Relaxed structures: P6/mmm NdGa2(0001) on P-3m1 BaMg2Sb2(0001)

4 cells of NdGa2(0001) on 3 of BaMg2Sb2(0001), with [2-1-10] along [1-100]; the film is strained by −2.3% and −2.3% in the plane and +3.0% along its normal. The learned potential PET-MAD placed the film on the substrate, for up to three pairs of terminations. DFT then relaxed up to 6 Å on each side of the interface, with the rest of the substrate held and the rest of the film rigid, and the same atoms of each slab alone.

The interface (9 Ba, 24 Ga, 18 Mg, 12 Nd and 18 Sb atoms), relaxed in r2SCAN+rVV10:
81
Lattice="0 8.2721 0 -7.1638 -4.136 0 0 0 50.4" pbc="T T F"
Mg -4.78 -2.755 7.441
Mg -2.392 1.381 7.441
Mg -0.004 5.517 7.441
Sb -2.39 -1.378 7.974
Sb -4.778 2.758 7.974
Sb -0.002 2.758 7.974
Ba -7.162 -4.133 10.279
Ba -4.774 0.003 10.279
Ba -2.387 4.139 10.279
Sb -4.776 -2.757 12.461
Sb -2.388 1.379 12.461
Sb 0 5.515 12.461
Mg -2.388 -1.379 13.339
Mg -4.776 2.757 13.339
Mg 0 2.757 13.339
Mg -4.776 -2.757 15.357
Mg -2.388 1.379 15.357
Mg 0 5.515 15.357
Sb -2.388 -1.379 16.235
Sb -4.776 2.757 16.235
Sb 0 2.757 16.235
Ba -4.776 0 18.423
Ba 0 0 18.423
Ba -2.388 4.136 18.423
Sb -4.776 -2.757 20.61
Sb -2.388 1.379 20.61
Sb 0 5.515 20.61
Mg -2.388 -1.379 21.488
Mg -4.776 2.757 21.488
Mg 0 2.757 21.488
Mg -4.776 -2.757 23.506
Mg -2.388 1.379 23.506
Mg 0 5.515 23.506
Sb -2.388 -1.379 24.384
Sb -4.776 2.757 24.384
Sb 0 2.757 24.384
Ba -4.656 -0.07 26.586
Ba -0.005 0.142 26.579
Ba -2.514 4.067 26.578
Sb -0.001 5.513 28.21
Sb -4.781 -2.756 29.285
Sb -2.394 1.377 29.295
Mg -5.103 2.586 29.536
Mg -0.013 3.122 29.537
Mg -2.087 6.711 29.504
Nd -7.157 -2.99 31.87
Nd -3.788 -0.574 31.861
Nd -3.382 3.557 31.868
Nd -0.007 5.516 31.967
Ga -4.777 5.51 33.903
Ga -1.218 -0.698 34.014
Ga -4.777 1.396 34.012
Ga -2.388 1.38 34.016
Ga -1.176 3.431 33.988
Ga -5.968 3.451 34.126
Ga -5.966 -0.697 34.151
Ga -2.4 5.508 34.156
Nd -3.58 -0.691 36.239
Nd -0.003 1.376 36.235
Nd -3.582 3.442 36.236
Nd -0.002 5.513 36.221
Ga -5.971 -0.692 38.376
Ga -4.777 1.376 38.376
Ga -2.389 1.376 38.376
Ga -5.971 3.444 38.376
Ga -1.195 3.444 38.376
Ga -4.777 5.512 38.376
Ga -2.389 5.512 38.376
Ga -1.195 7.58 38.376
Nd -7.159 -2.763 40.634
Nd -3.577 -0.695 40.634
Nd -7.159 1.373 40.634
Nd -3.577 3.441 40.634
Ga -5.967 -0.704 42.673
Ga -4.774 1.363 42.674
Ga -2.385 1.364 42.673
Ga -5.967 3.432 42.673
Ga -1.192 3.431 42.674
Ga -4.774 5.499 42.674
Ga -2.385 5.5 42.673
Ga -1.192 7.567 42.674

The strained slab of P6/mmm NdGa2(0001) alone (24 Ga and 12 Nd atoms), relaxed in r2SCAN+rVV10:
36
Lattice="0 8.2721 0 -7.1638 -4.136 0 0 0 24" pbc="T T F"
Nd -3.586 -0.676 6.68
Nd -0.006 1.393 6.681
Nd -3.585 3.46 6.682
Nd -0.006 5.527 6.681
Ga -5.98 -0.685 8.729
Ga -2.399 1.381 8.73
Ga -5.981 3.451 8.727
Ga -2.399 5.519 8.73
Ga -4.787 -2.754 8.891
Ga -1.204 -0.686 8.895
Ga -4.787 1.383 8.893
Ga -1.205 3.45 8.887
Nd -3.595 -0.688 11.02
Nd -0.013 1.381 11.022
Nd -3.594 3.449 11.022
Nd -0.013 5.516 11.022
Ga -4.787 -2.753 13.18
Ga -5.981 -0.685 13.18
Ga -1.205 -0.685 13.18
Ga -4.787 1.383 13.18
Ga -2.399 1.383 13.18
Ga -5.981 3.451 13.18
Ga -1.205 3.451 13.18
Ga -2.399 5.519 13.18
Nd -3.587 -0.688 15.438
Nd -0.005 1.38 15.438
Nd -3.587 3.448 15.438
Nd -0.005 5.516 15.438
Ga -5.978 -0.697 17.477
Ga -4.785 1.37 17.477
Ga -2.396 1.371 17.477
Ga -5.978 3.439 17.477
Ga -1.203 3.438 17.477
Ga -4.785 5.506 17.477
Ga -2.396 5.507 17.477
Ga -1.203 7.574 17.477

The interface (9 Ba, 24 Ga, 18 Mg, 12 Nd and 18 Sb atoms), relaxed in r2SCAN+rVV10:
81
Lattice="0 8.2721 0 -7.1638 -4.136 0 0 0 50.4" pbc="T T F"
Mg -4.78 -2.755 7.563
Mg -2.392 1.381 7.563
Mg -0.004 5.517 7.563
Sb -2.39 -1.378 8.096
Sb -4.778 2.758 8.096
Sb -0.002 2.758 8.096
Ba -7.162 -4.133 10.401
Ba -4.774 0.003 10.401
Ba -2.387 4.139 10.401
Sb -4.776 -2.757 12.584
Sb -2.388 1.379 12.584
Sb 0 5.515 12.584
Mg -2.388 -1.379 13.461
Mg -4.776 2.757 13.461
Mg 0 2.757 13.461
Mg -4.776 -2.757 15.479
Mg -2.388 1.379 15.479
Mg 0 5.515 15.479
Sb -2.388 -1.379 16.357
Sb -4.776 2.757 16.357
Sb 0 2.757 16.357
Ba -4.776 0 18.545
Ba 0 0 18.545
Ba -2.388 4.136 18.545
Sb -4.776 -2.757 20.732
Sb -2.388 1.379 20.732
Sb 0 5.515 20.732
Mg -2.388 -1.379 21.61
Mg -4.776 2.757 21.61
Mg 0 2.757 21.61
Mg -4.776 -2.757 23.628
Mg -2.388 1.379 23.628
Mg 0 5.515 23.628
Sb -2.388 -1.379 24.506
Sb -4.776 2.757 24.506
Sb 0 2.757 24.506
Ba -4.763 -0.008 26.677
Ba -2.386 4.136 26.677
Ba 0 8.27 26.678
Sb -0.041 5.536 28.838
Sb -2.379 1.312 28.87
Sb -4.71 5.54 28.872
Mg -7.151 -1.373 29.584
Mg -4.778 2.743 29.584
Mg -2.379 6.893 29.91
Ga -3.633 0.757 31.649
Ga -1.181 0.761 31.64
Ga -7.119 2.772 31.628
Ga -3.636 4.784 31.628
Ga -1.179 4.785 31.616
Ga -4.857 -1.361 31.653
Ga -4.798 2.771 32.216
Ga -0.02 2.778 32.217
Nd -2.4 -1.369 33.768
Nd -5.947 -3.408 33.941
Nd -6.041 0.735 33.941
Nd -2.407 2.725 33.941
Ga -4.795 -1.364 36.059
Ga -3.601 0.704 36.059
Ga -1.214 0.704 36.059
Ga -4.795 2.772 36.059
Ga -0.019 2.772 36.059
Ga -3.601 4.84 36.059
Ga -1.214 4.84 36.059
Ga -0.019 6.908 36.059
Nd -5.984 -3.431 38.323
Nd -2.402 -1.363 38.323
Nd -5.984 0.705 38.323
Nd -2.402 2.773 38.323
Ga -4.794 -1.366 40.666
Ga -3.6 0.702 40.677
Ga -1.212 0.702 40.666
Ga -4.794 2.77 40.666
Ga -0.018 2.77 40.677
Ga -3.6 4.838 40.677
Ga -1.212 4.838 40.666
Ga -0.018 6.906 40.677
Nd -5.99 -3.431 42.717
Nd -2.408 -1.363 42.717
Nd -5.99 0.706 42.717
Nd -2.408 2.774 42.717

The strained slab of P6/mmm NdGa2(0001) alone (24 Ga and 12 Nd atoms), relaxed in r2SCAN+rVV10:
36
Lattice="0 8.2721 0 -7.1638 -4.136 0 0 0 24" pbc="T T F"
Ga -4.774 -1.36 6.639
Ga -3.591 0.689 6.639
Ga -1.192 0.708 6.639
Ga -4.774 2.776 6.64
Ga -0.009 2.757 6.638
Ga -3.591 4.825 6.639
Ga -1.192 4.844 6.639
Ga -0.009 6.893 6.639
Nd -5.973 -3.437 8.598
Nd -2.391 -1.369 8.599
Nd -5.973 0.699 8.598
Nd -2.391 2.767 8.598
Ga -4.78 -1.369 10.827
Ga -3.586 0.699 10.827
Ga -1.198 0.699 10.827
Ga -4.78 2.767 10.827
Ga -0.004 2.767 10.827
Ga -3.586 4.835 10.827
Ga -1.198 4.835 10.827
Ga -0.004 6.903 10.827
Nd -5.969 -3.436 13.091
Nd -2.387 -1.368 13.091
Nd -5.969 0.7 13.091
Nd -2.387 2.768 13.091
Ga -4.779 -1.371 15.434
Ga -3.584 0.697 15.445
Ga -1.197 0.697 15.434
Ga -4.779 2.765 15.434
Ga -0.003 2.765 15.445
Ga -3.584 4.833 15.445
Ga -1.197 4.833 15.434
Ga -0.003 6.901 15.445
Nd -5.975 -3.436 17.485
Nd -2.393 -1.368 17.485
Nd -5.975 0.7 17.485
Nd -2.393 2.768 17.485
